Relaxed structures from a DFT study of Sr on Hf's site in HfZrO4 (Pc)

They can include metastable forms and reference structures, such as a clean host or a free molecule. Learned potentials proposed many of the starting structures, and made any amorphous part.

A periodic cell (Hf23O96SrZr24, charge -2), relaxed in r2SCAN:
144
Lattice="-5.2808 -10.1022 5.078 -5.2348 5.0511 -10.1561 5.2962 -5.0511 -10.1561" pbc="T T T"
Zr -0.132 -1.164 -17.796
O -1.498 -5.014 -16.576
O -1.377 0.359 -16.51
O -0.782 -1.957 -16.09
Hf -2.417 -1.126 -15.27
Hf -2.44 -6.253 -15.213
Sr 0.147 -3.816 -15.202
O -3.858 -5.266 -13.972
O -3.82 -0.182 -13.963
O -1.196 0.207 -13.98
O -1.322 -4.996 -13.851
O -1.866 -2.203 -13.472
O -4.557 -7.94 -13.417
O -1.897 -7.31 -13.422
O -4.527 -2.889 -13.413
O 0.779 -2.869 -13.052
Zr -2.76 -8.946 -12.691
Zr -5.38 -6.229 -12.686
Zr -0.121 -6.239 -12.681
Zr -2.748 -3.895 -12.708
Zr 2.508 -3.885 -12.657
Zr -0.142 -1.173 -12.662
Zr -2.758 1.186 -12.703
O -4.022 -10.256 -11.428
O -1.363 -9.907 -11.42
O 1.252 -5.257 -11.367
O -3.992 -5.232 -11.412
O 3.906 -4.872 -11.415
O -1.366 -4.844 -11.368
O -4.005 -0.187 -11.432
O -1.384 0.196 -11.411
O -3.32 -7.902 -10.853
O -3.311 -2.856 -10.855
O -5.934 -2.182 -10.869
O -3.319 2.19 -10.878
O -5.919 -7.183 -10.815
O -0.69 -7.241 -10.838
O -0.687 -2.152 -10.795
O 2.012 -2.925 -10.691
Hf -2.416 -11.269 -10.165
Hf -5.074 -8.923 -10.169
Hf 0.211 -8.934 -10.161
Hf 2.824 -6.226 -10.162
Hf 0.201 -3.867 -10.151
Hf -5.064 1.176 -10.165
Hf -2.425 -6.22 -10.143
Hf -5.051 -3.865 -10.149
Hf -2.442 -1.168 -10.141
O -3.835 -10.311 -8.895
O -1.183 -9.893 -8.882
O 1.429 -5.258 -8.872
O -3.813 -5.238 -8.884
O -6.44 -4.86 -8.892
O -1.186 -4.854 -8.868
O 4.057 -4.844 -8.911
O -3.84 -0.174 -8.93
O -6.449 0.194 -8.908
O -1.184 0.186 -8.891
O 3.322 -7.23 -8.386
O -7.175 -2.197 -8.373
O -4.557 2.179 -8.36
O -1.916 -12.279 -8.349
O -4.56 -7.951 -8.321
O 0.691 -7.945 -8.337
O -7.193 -7.205 -8.33
O -1.937 -7.211 -8.315
O -4.555 -2.891 -8.317
O 0.673 -2.891 -8.293
O -1.945 -2.15 -8.307
Zr -0.148 -11.29 -7.62
Zr -2.777 -8.932 -7.619
Zr 2.486 -8.927 -7.615
Zr -5.398 -6.235 -7.624
Zr -0.137 -6.233 -7.617
Zr -8.026 -3.873 -7.623
Zr -2.769 -3.859 -7.591
Zr 2.475 -3.846 -7.641
Zr -5.398 -1.168 -7.594
Zr -0.142 -1.167 -7.605
Zr -2.776 1.178 -7.612
O -3.877 -0.343 -6.423
O -4.019 -10.3 -6.321
O 1.182 -10.286 -6.332
O -1.411 -9.916 -6.336
O -9.286 -5.251 -6.348
O -4.024 -5.259 -6.335
O 1.242 -5.228 -6.336
O -6.652 -4.87 -6.339
O -1.384 -4.866 -6.332
O -1.335 0.23 -6.331
O -3.197 2.288 -5.927
O -0.703 -12.293 -5.781
O -3.331 -7.924 -5.775
O 1.926 -7.916 -5.784
O -5.958 -7.251 -5.805
O -0.703 -7.238 -5.783
O -8.608 -2.879 -5.799
O 1.919 -2.842 -5.773
O -5.955 -2.209 -5.765
O -0.708 -2.178 -5.784
O -3.302 -2.924 -5.717
Hf 0.19 -13.99 -5.09
Hf -2.443 -11.278 -5.058
Hf -5.079 -8.931 -5.073
Hf 0.18 -8.929 -5.082
Hf -7.697 -6.236 -5.082
Hf -2.443 -6.227 -5.082
Hf -5.074 -3.885 -5.063
Hf 0.183 -3.862 -5.08
Hf -2.456 -1.153 -5.081
O -3.839 -10.299 -3.806
O -1.212 -9.901 -3.811
O -3.826 -5.268 -3.807
O -9.084 -5.231 -3.838
O -6.452 -4.891 -3.815
O -1.199 -4.867 -3.821
O -1.184 0.183 -3.818
O -3.768 -0.287 -3.702
O -4.559 -7.948 -3.257
O -7.159 -7.239 -3.303
O -1.93 -7.219 -3.26
O 0.702 -2.882 -3.265
O -1.942 -12.224 -3.202
O -4.582 -2.923 -3.227
O -1.907 -2.197 -3.247
Zr -2.776 -8.924 -2.538
Zr -5.405 -6.243 -2.536
Zr -0.142 -6.231 -2.549
Zr -2.782 -3.871 -2.547
Zr -0.154 -1.184 -2.545
O -4.017 -10.29 -1.261
O -1.388 -9.89 -1.258
O -4.021 -5.244 -1.258
O -1.397 -4.864 -1.271
O -3.327 -7.918 -0.711
O -5.907 -7.193 -0.676
O -3.354 -2.87 -0.71
O -0.72 -2.185 -0.714
Hf -2.449 -11.268 -0.006
Hf -5.084 -8.922 -0.001
Hf -2.446 -6.225 -0.003
O -3.835 -10.287 1.258
O -3.847 -5.254 1.266
O -4.582 -7.943 1.834
